Relaxed structures: P4/nmm SmSF(001) on F-43m BP(100)

5 cells of SmSF(001) on 8 of BP(100), with [2-10] along [001]; the film is strained by +4.7% and +4.7% in the plane and −4.1% along its normal. The learned potential PET-MAD placed the film on the substrate, for up to three pairs of terminations. DFT then relaxed up to 6 Å on each side of the interface, with the rest of the substrate held and the rest of the film rigid, and the same atoms of each slab alone.

The interface (80 B, 30 F, 80 P, 30 S and 30 Sm atoms), relaxed in r2SCAN+rVV10:
250
Lattice="6.4021 6.4021 0 -6.4021 6.4021 0 0 0 56" pbc="T T F"
B 3.195 3.197 7.564
B -0.006 6.398 7.564
B 6.396 6.398 7.564
B 3.195 9.599 7.564
P -0.001 1.741 7.839
P 0.002 4.653 7.842
P -3.202 4.942 7.839
P 3.2 4.942 7.839
P -3.199 7.854 7.842
P 3.203 7.854 7.842
P -0.001 8.143 7.839
P 0.002 11.055 7.842
B -1.598 1.602 9.037
B 1.6 1.599 9.035
B -4.799 4.803 9.037
B -1.601 4.8 9.035
B 1.603 4.803 9.037
B 4.801 4.8 9.035
B -1.598 8.004 9.037
B 1.6 8.001 9.035
P -1.596 3.201 10.181
P 1.599 3.201 10.179
P -4.797 6.402 10.181
P -1.602 6.402 10.179
P 1.605 6.402 10.181
P 4.8 6.402 10.179
P -1.596 9.603 10.181
P 1.599 9.603 10.179
B 0 0 11.305
B -3.201 3.201 11.305
B 0.001 3.202 11.305
B 3.201 3.201 11.305
B -3.2 6.403 11.305
B 0 6.402 11.305
B 3.202 6.403 11.305
B 0.001 9.604 11.305
P 0 1.601 12.436
P -3.201 4.802 12.436
P 0 4.802 12.436
P 3.201 4.802 12.436
P -3.201 8.003 12.436
P 0 8.003 12.436
P 3.201 8.003 12.436
P 0 11.204 12.436
B -1.601 1.601 13.567
B 1.6 1.601 13.567
B -4.802 4.802 13.567
B -1.6 4.802 13.567
B 1.601 4.802 13.567
B 4.802 4.802 13.567
B -1.601 8.003 13.567
B 1.601 8.003 13.567
P -1.601 3.201 14.699
P 1.6 3.201 14.699
P -4.802 6.402 14.699
P -1.601 6.402 14.699
P 1.6 6.402 14.699
P 4.802 6.402 14.699
P -1.601 9.603 14.699
P 1.601 9.603 14.699
B 0 0 15.831
B -3.201 3.201 15.831
B 0 3.201 15.831
B 3.201 3.201 15.831
B -3.201 6.402 15.831
B 0 6.402 15.831
B 3.201 6.402 15.831
B 0 9.603 15.831
P 0 1.601 16.963
P -3.201 4.802 16.963
P 0 4.802 16.963
P 3.201 4.802 16.963
P -3.201 8.003 16.963
P 0 8.003 16.963
P 3.201 8.003 16.963
P 0 11.204 16.963
B -1.601 1.601 18.095
B 1.601 1.601 18.095
B -4.802 4.802 18.095
B -1.6 4.802 18.095
B 1.601 4.802 18.095
B 4.802 4.802 18.095
B -1.601 8.003 18.095
B 1.601 8.003 18.095
P -1.601 3.201 19.226
P 1.6 3.201 19.226
P -4.802 6.402 19.226
P -1.601 6.402 19.226
P 1.6 6.402 19.226
P 4.802 6.402 19.226
P -1.601 9.603 19.226
P 1.601 9.603 19.226
B 0 0 20.358
B -3.201 3.201 20.358
B 0 3.201 20.358
B 3.201 3.201 20.358
B -3.201 6.402 20.358
B 0 6.402 20.358
B 3.201 6.402 20.358
B 0 9.603 20.358
P 0 1.601 21.49
P -3.201 4.802 21.49
P 0 4.802 21.49
P 3.201 4.802 21.49
P -3.201 8.003 21.49
P 0 8.003 21.49
P 3.201 8.003 21.49
P 0 11.204 21.49
B -1.601 1.601 22.621
B 1.6 1.601 22.621
B -4.802 4.802 22.621
B -1.6 4.802 22.621
B 1.601 4.802 22.621
B 4.802 4.802 22.621
B -1.601 8.003 22.621
B 1.601 8.003 22.621
P 1.588 3.209 23.74
P -4.802 6.383 23.749
P 4.804 6.421 23.75
P -1.592 9.596 23.74
P -1.615 3.202 23.774
P -1.599 6.381 23.758
P 1.596 6.423 23.759
P 1.614 9.603 23.773
B 3.199 3.202 24.83
B 0.002 0.001 24.879
B -0.006 3.218 24.895
B -3.202 6.318 24.881
B -0.002 6.405 24.909
B 3.202 6.487 24.879
B 0.005 9.588 24.892
B -3.201 3.202 24.952
P 3.202 4.867 25.887
P -3.204 7.939 25.887
P 0.025 1.611 26.001
P -0.025 11.194 26.001
P -0.011 4.807 26.061
P 0.008 8.002 26.062
P -3.22 4.75 26.153
P 3.216 8.055 26.151
B 1.669 4.804 27.055
B 4.737 4.889 27.059
B -4.738 7.915 27.06
B -1.671 8.001 27.054
B -1.478 1.661 27.237
B 1.475 11.145 27.239
B -1.568 4.832 27.316
B 1.566 7.976 27.316
P 2.002 3.142 28.026
P -2.004 9.662 28.024
P 1.686 6.269 28.342
P -4.873 6.381 28.272
P 4.873 6.426 28.269
P -1.686 6.539 28.341
P -1.263 3.198 28.538
P 1.259 9.608 28.54
B 0.573 3.389 29.223
B -0.576 9.418 29.224
B 3.319 6.319 29.416
B -3.316 6.49 29.418
Sm -0.003 6.407 30.639
S -2.815 5.242 30.803
S 2.815 7.567 30.798
S 1.064 3.801 30.929
S -1.068 9.011 30.931
S 0 0.005 31.277
Sm -1.316 2.538 31.82
Sm 1.31 10.279 31.821
Sm 3.866 5.22 31.905
Sm -3.869 7.593 31.897
F -3.204 3.206 33.123
F 3.197 3.208 33.107
F -0.794 4.408 33.209
F 1.972 5.676 33.228
F -1.981 7.141 33.228
F 0.788 8.41 33.21
F 0.643 2.051 33.284
F -4.399 5.699 33.334
F 4.394 7.115 33.334
F -0.654 10.767 33.284
Sm -0.003 0.008 34.731
Sm 1.252 3.894 34.726
Sm -2.506 5.139 34.736
Sm 2.498 7.678 34.736
Sm -1.263 8.923 34.727
S -1.285 2.568 35.527
S 3.836 5.128 35.527
S -0.005 6.409 35.527
S -3.846 7.689 35.527
S 1.276 10.25 35.527
S -0.006 0.006 37.511
S 1.274 3.848 37.511
S -2.567 5.128 37.511
S 2.555 7.689 37.511
S -1.286 8.969 37.511
Sm -1.286 2.567 38.311
Sm 3.836 5.128 38.311
Sm -0.005 6.408 38.311
Sm -3.847 7.689 38.311
Sm 1.275 10.249 38.311
F 0.636 1.926 39.808
F -3.206 3.207 39.808
F 3.196 3.208 39.807
F -0.645 4.488 39.807
F -4.487 5.769 39.807
F 1.916 5.767 39.808
F -1.925 7.048 39.808
F 4.477 7.049 39.807
F 0.635 8.329 39.807
F -0.645 10.889 39.808
Sm -0.005 0.007 41.303
Sm 1.275 3.849 41.303
Sm -2.566 5.129 41.303
Sm 2.555 7.69 41.303
Sm -1.286 8.97 41.303
S -1.285 2.568 42.103
S 3.836 5.128 42.103
S -0.005 6.409 42.103
S -3.846 7.689 42.103
S 1.276 10.25 42.103
S -0.006 0.006 44.087
S 1.274 3.848 44.087
S -2.567 5.128 44.087
S 2.555 7.689 44.087
S -1.286 8.969 44.087
Sm -1.292 2.566 44.836
Sm 3.829 5.127 44.836
Sm -0.012 6.408 44.836
Sm -3.853 7.688 44.836
Sm 1.268 10.249 44.836
F 0.635 1.931 46.261
F -3.206 3.212 46.261
F 3.194 3.213 46.261
F -0.647 4.494 46.261
F -4.488 5.774 46.261
F 1.916 5.773 46.261
F -1.925 7.053 46.261
F 4.475 7.055 46.261
F 0.633 8.335 46.261
F -0.645 10.894 46.261
Sm -0.01 0.013 47.664
Sm 1.27 3.854 47.664
Sm -2.571 5.135 47.664
Sm 2.55 7.695 47.664
Sm -1.291 8.976 47.664
S -1.285 2.579 48.537
S 3.837 5.14 48.537
S -0.004 6.42 48.537
S -3.846 7.701 48.537
S 1.276 10.262 48.537

The strained slab of P4/nmm SmSF(001) alone (30 F, 30 S and 30 Sm atoms), relaxed in r2SCAN+rVV10:
90
Lattice="6.4021 6.4021 0 -6.4021 6.4021 0 0 0 30.72" pbc="T T F"
S 0.002 0.016 6.499
S 1.279 3.856 6.5
S -2.558 5.141 6.498
S 2.556 7.7 6.498
S -1.284 8.985 6.498
Sm -1.277 2.579 7.371
Sm 3.843 5.137 7.371
Sm -0.002 6.419 7.37
Sm -3.84 7.701 7.368
Sm 1.281 10.263 7.37
F 0.633 1.938 8.834
F -3.208 3.221 8.833
F 3.197 3.217 8.834
F -0.643 4.496 8.834
F -4.484 5.776 8.834
F 1.913 5.779 8.833
F -1.926 7.063 8.835
F 4.478 7.058 8.833
F 0.635 8.339 8.832
F -0.646 10.902 8.834
Sm -0.007 0.017 10.287
Sm 1.274 3.858 10.287
Sm -2.568 5.138 10.286
Sm 2.553 7.699 10.286
Sm -1.287 8.979 10.287
S -1.289 2.577 11.085
S 3.833 5.138 11.085
S -0.009 6.418 11.085
S -3.85 7.699 11.085
S 1.272 10.26 11.085
S -0.01 0.016 13.069
S 1.271 3.857 13.069
S -2.571 5.137 13.069
S 2.551 7.698 13.069
S -1.29 8.979 13.069
Sm -1.29 2.576 13.869
Sm 3.832 5.137 13.869
Sm -0.009 6.418 13.869
Sm -3.85 7.698 13.869
Sm 1.271 10.259 13.869
F 0.632 1.936 15.366
F -3.209 3.216 15.366
F 3.192 3.217 15.365
F -0.649 4.498 15.365
F -4.49 5.778 15.365
F 1.912 5.777 15.366
F -1.929 7.057 15.366
F 4.473 7.059 15.365
F 0.632 8.339 15.365
F -0.648 10.899 15.366
Sm -0.009 0.017 16.861
Sm 1.271 3.858 16.861
Sm -2.57 5.139 16.861
Sm 2.552 7.699 16.861
Sm -1.29 8.98 16.861
S -1.289 2.577 17.661
S 3.833 5.138 17.661
S -0.009 6.418 17.661
S -3.85 7.699 17.661
S 1.272 10.26 17.661
S -0.01 0.016 19.645
S 1.271 3.857 19.645
S -2.571 5.137 19.645
S 2.551 7.698 19.645
S -1.29 8.979 19.645
Sm -1.296 2.576 20.394
Sm 3.826 5.137 20.394
Sm -0.016 6.417 20.394
Sm -3.857 7.698 20.394
Sm 1.265 10.258 20.394
F 0.632 1.941 21.819
F -3.21 3.221 21.819
F 3.191 3.223 21.819
F -0.651 4.503 21.819
F -4.492 5.784 21.819
F 1.912 5.782 21.819
F -1.929 7.063 21.819
F 4.471 7.064 21.819
F 0.63 8.345 21.819
F -0.649 10.904 21.819
Sm -0.014 0.022 23.222
Sm 1.266 3.864 23.222
Sm -2.575 5.144 23.222
Sm 2.547 7.705 23.222
Sm -1.294 8.985 23.222
S -1.288 2.589 24.095
S 3.833 5.15 24.095
S -0.008 6.43 24.095
S -3.849 7.71 24.095
S 1.272 10.271 24.095

The interface (80 B, 30 F, 80 P, 30 S and 30 Sm atoms), relaxed in r2SCAN+rVV10:
250
Lattice="6.4021 6.4021 0 -6.4021 6.4021 0 0 0 56" pbc="T T F"
P 0.001 4.794 7.184
P -3.2 7.995 7.184
P 3.202 7.995 7.184
P 0.001 11.196 7.184
B -1.128 4.801 8.653
B 1.129 4.803 8.657
B -4.329 8.002 8.653
B -2.072 8.004 8.657
B 2.073 8.002 8.653
B 4.33 8.004 8.657
B -1.128 11.203 8.653
B 1.129 11.205 8.657
P -1.6 3.201 9.633
P 1.602 3.201 9.631
P -4.801 6.402 9.633
P -1.599 6.402 9.631
P 1.602 6.402 9.633
P 4.803 6.402 9.631
P -1.599 9.603 9.633
P 1.602 9.603 9.631
B 0.001 0.044 10.787
B -3.2 3.245 10.787
B 0.001 3.156 10.788
B 3.202 3.245 10.787
B -3.2 6.357 10.788
B 0.001 6.446 10.787
B 3.202 6.357 10.788
B 0.001 9.558 10.788
P 0 1.599 11.938
P -3.201 4.801 11.938
P 0.001 4.801 11.899
P 3.201 4.801 11.938
P -3.2 8.002 11.899
P 0 8.002 11.938
P 3.202 8.002 11.899
P 0.001 11.203 11.899
B -1.601 1.601 13.05
B 1.6 1.601 13.05
B -4.802 4.802 13.05
B -1.6 4.802 13.05
B 1.601 4.802 13.05
B 4.802 4.802 13.05
B -1.601 8.003 13.05
B 1.601 8.003 13.05
P -1.601 3.201 14.182
P 1.6 3.201 14.182
P -4.802 6.402 14.182
P -1.601 6.402 14.182
P 1.6 6.402 14.182
P 4.802 6.402 14.182
P -1.601 9.603 14.182
P 1.601 9.603 14.182
B 0 0 15.314
B -3.201 3.201 15.314
B 0 3.201 15.314
B 3.201 3.201 15.314
B -3.201 6.402 15.314
B 0 6.402 15.314
B 3.201 6.402 15.314
B 0 9.603 15.314
P 0 1.601 16.445
P -3.201 4.802 16.445
P 0 4.802 16.445
P 3.201 4.802 16.445
P -3.201 8.003 16.445
P 0 8.003 16.445
P 3.201 8.003 16.445
P 0 11.204 16.445
B -1.601 1.601 17.577
B 1.601 1.601 17.577
B -4.802 4.802 17.577
B -1.6 4.802 17.577
B 1.601 4.802 17.577
B 4.802 4.802 17.577
B -1.601 8.003 17.577
B 1.601 8.003 17.577
P -1.601 3.201 18.709
P 1.6 3.201 18.709
P -4.802 6.402 18.709
P -1.601 6.402 18.709
P 1.6 6.402 18.709
P 4.802 6.402 18.709
P -1.601 9.603 18.709
P 1.601 9.603 18.709
B 0 0 19.841
B -3.201 3.201 19.841
B 0 3.201 19.841
B 3.201 3.201 19.841
B -3.201 6.402 19.841
B 0 6.402 19.841
B 3.201 6.402 19.841
B 0 9.603 19.841
P 0 1.601 20.972
P -3.201 4.802 20.972
P 0 4.802 20.972
P 3.201 4.802 20.972
P -3.201 8.003 20.972
P 0 8.003 20.972
P 3.201 8.003 20.972
P 0 11.204 20.972
B -1.601 1.601 22.104
B 1.6 1.601 22.104
B -4.802 4.802 22.104
B -1.6 4.802 22.104
B 1.601 4.802 22.104
B 4.802 4.802 22.104
B -1.601 8.003 22.104
B 1.601 8.003 22.104
P -1.601 3.201 23.236
P 1.6 3.201 23.236
P -4.802 6.402 23.236
P -1.601 6.402 23.236
P 1.6 6.402 23.236
P 4.802 6.402 23.236
P -1.601 9.603 23.236
P 1.601 9.603 23.236
B -3.198 6.373 24.349
B -0.015 0.021 24.366
B -3.199 3.213 24.36
B 0.012 3.197 24.383
B 3.199 3.225 24.369
B 0.018 6.398 24.373
B 3.202 6.389 24.372
B -0.019 9.598 24.37
P -3.205 7.989 25.412
P -0.012 1.605 25.539
P -3.193 4.792 25.536
P 0.055 4.798 25.52
P 0.002 7.99 25.51
P 3.205 8.007 25.453
P -0.055 11.225 25.473
P 3.195 4.817 25.575
B -4.723 7.972 26.581
B -1.675 7.971 26.562
B 1.663 8.008 26.604
B 1.49 11.198 26.586
B -1.489 4.797 26.659
B 4.805 4.848 26.712
B 4.72 8.044 26.651
B 1.607 4.795 26.767
P -4.843 6.38 27.726
P -1.563 9.545 27.7
P 1.598 9.608 27.737
P 1.665 3.073 27.822
P -1.616 6.413 27.784
P -1.551 3.214 27.852
P 1.574 6.506 27.875
P 4.752 6.517 27.886
B -3.219 3.919 28.602
B -3.243 5.686 28.587
B 0.012 8.933 28.634
B 0.016 0.64 28.703
B 0.068 2.47 28.736
B -0.063 7.141 28.731
B -3.061 9.594 28.886
B 3.106 6.477 29.083
P 3.33 4.792 29.941
P -3.635 4.789 30.263
P 0.311 1.512 30.36
P -0.371 8.211 30.382
S -2.532 8.42 30.44
S 2.822 7.521 30.875
S 1.606 4.23 31.073
S -2.059 4.612 31.664
Sm 0.215 6.108 32.222
Sm -4.07 6.999 32.227
Sm 1.372 9.706 32.337
S -0.114 12.005 32.379
Sm -1.314 1.919 32.481
Sm 3.82 4.532 32.649
F -0.863 9.454 33.383
F -1.765 6.714 33.732
F 0.953 7.739 33.682
F -3.404 9.007 33.712
F 0.697 1.522 33.827
F -0.482 3.917 33.796
F 4.076 6.643 33.774
F 3.164 9.115 33.797
F -4.193 5.209 33.858
F 1.883 5.271 33.871
Sm 1.296 3.351 35.312
Sm -2.43 4.596 35.264
Sm -1.326 8.361 35.336
Sm 0.171 12.352 35.326
Sm 2.537 7.199 35.377
S -1.252 2.047 36.097
S 3.87 4.607 36.097
S 0.028 5.888 36.097
S -3.813 7.168 36.097
S 1.309 9.729 36.097
S 1.308 3.326 38.081
S -2.534 4.607 38.081
S 2.588 7.168 38.081
S -1.253 8.448 38.081
S 0.027 12.289 38.081
Sm -1.253 2.046 38.88
Sm 3.869 4.606 38.88
Sm 0.028 5.887 38.88
Sm -3.813 7.167 38.88
Sm 1.308 9.728 38.88
F 0.669 1.405 40.378
F -0.612 3.967 40.376
F -4.453 5.247 40.376
F 1.949 5.246 40.378
F -1.892 6.527 40.378
F 4.51 6.528 40.376
F 0.668 7.808 40.376
F -3.173 9.089 40.376
F 3.23 9.088 40.378
F -0.612 10.368 40.378
Sm 1.308 3.328 41.873
Sm -2.533 4.608 41.873
Sm 2.589 7.169 41.873
Sm -1.253 8.449 41.873
Sm 0.028 12.29 41.873
S -1.252 2.047 42.673
S 3.87 4.607 42.673
S 0.028 5.888 42.673
S -3.813 7.168 42.673
S 1.309 9.729 42.673
S 1.308 3.326 44.657
S -2.534 4.607 44.657
S 2.588 7.168 44.657
S -1.253 8.448 44.657
S 0.027 12.289 44.657
Sm -1.259 2.045 45.405
Sm 3.862 4.606 45.405
Sm 0.021 5.887 45.405
Sm -3.82 7.167 45.405
Sm 1.302 9.728 45.405
F 0.668 1.41 46.831
F -0.614 3.973 46.83
F -4.455 5.253 46.83
F 1.949 5.252 46.831
F -1.892 6.532 46.831
F 4.508 6.534 46.83
F 0.667 7.814 46.83
F -3.175 9.094 46.83
F 3.229 9.093 46.831
F -0.612 10.373 46.831
Sm 1.303 3.333 48.233
Sm -2.538 4.614 48.233
Sm 2.584 7.174 48.233
Sm -1.258 8.455 48.233
Sm 0.023 12.296 48.233
S -1.251 2.058 49.106
S 3.87 4.619 49.106
S 0.029 5.899 49.106
S -3.812 7.18 49.106
S 1.309 9.741 49.106
